Relaxed structures from a DFT study of gaseous HfF4(NCMe); name: (acetonitrile)tetrafluorohafnium

They can include metastable forms and fragments. An ion may have rearranged or come apart. Learned potentials proposed many of the starting structures.

The neutral form of HfF4(NCMe) (2 C, 4 F, 3 H, 1 Hf and 1 N atoms, singlet), relaxed in ωB97X-D3(BJ):
11
pbc="F F F"
Hf -0.359 1.816 -1.486
F -2.196 1.439 -1.056
F -0.609 3.303 -2.667
F 0.527 0.603 -2.69
F 0.71 2.674 -0.134
C 0.401 -2.014 1.652
C 0.163 -0.912 0.731
N -0.021 -0.045 0.011
H -0.549 -2.351 2.066
H 1.053 -1.677 2.458
H 0.878 -2.836 1.116

The cation of HfF4(NCMe) (2 C, 4 F, 3 H, 1 Hf and 1 N atoms, charge +1, doublet), relaxed in ωB97X-D3(BJ):
11
pbc="F F F"
Hf 0.553 -2.183 -0.852
F -0.946 -3.147 -1.424
F 1.911 -2.138 -2.14
F -0.808 1.842 -1.199
F 1.162 -2.729 0.834
C -0.352 1.712 1.132
C -0.398 1.096 -0.215
N -0.069 -0.098 -0.471
H 0.016 1.013 1.881
H 0.297 2.591 1.075
H -1.366 2.04 1.381

The anion of HfF4(NCMe) (2 C, 4 F, 3 H, 1 Hf and 1 N atoms, charge -1, doublet), relaxed in ωB97X-D3(BJ):
11
pbc="F F F"
Hf -1.7 0.685 0.914
F -1.241 1.645 2.556
F -1.502 2.332 -0.174
F -1.767 -1.045 1.881
F -3.606 0.575 0.487
C 2.078 -0.804 -1.065
C 0.568 -0.703 -1.081
N -0.186 -0.172 -0.299
H 2.482 -0.367 -1.981
H 2.502 -0.288 -0.193
H 2.372 -1.857 -1.045

The neutral form of HfF3(NCMe) (2 C, 3 F, 3 H, 1 Hf and 1 N atoms, doublet), relaxed in ωB97X-D3(BJ):
10
pbc="F F F"
Hf 1.363 1.321 -1.125
F 2.078 0.064 -2.381
F 0.478 2.697 -2.108
F 2.811 2.013 -0.092
C -1.375 -1.373 1.125
C -0.79 -0.023 0.882
N 0.035 0.402 0.093
H -0.958 -2.12 0.442
H -1.182 -1.663 2.16
H -2.459 -1.319 1.004

The cation of HfF3(NCMe) (2 C, 3 F, 3 H, 1 Hf and 1 N atoms, charge +1, singlet), relaxed in ωB97X-D3(BJ):
10
pbc="F F F"
Hf 1.51 1.447 -1.226
F 2.155 0.433 -2.662
F 0.488 2.908 -1.796
F 2.865 1.944 -0.032
C -1.479 -1.418 1.203
C -0.578 -0.555 0.474
N 0.137 0.131 -0.106
H -1.266 -2.457 0.937
H -1.324 -1.267 2.274
H -2.507 -1.166 0.934

The anion of HfF3(NCMe) (2 C, 3 F, 3 H, 1 Hf and 1 N atoms, charge -1, singlet), relaxed in ωB97X-D3(BJ):
10
pbc="F F F"
Hf 1.811 -0.192 -0.84
F 1.722 -1.783 -1.977
F 1.962 1.441 -1.917
F 3.547 -0.285 0.089
C -1.943 0.205 0.798
C -0.546 -0.09 1.342
N 0.361 -0.122 0.43
H -1.962 0.357 -0.296
H -2.608 -0.624 1.068
H -2.342 1.093 1.303
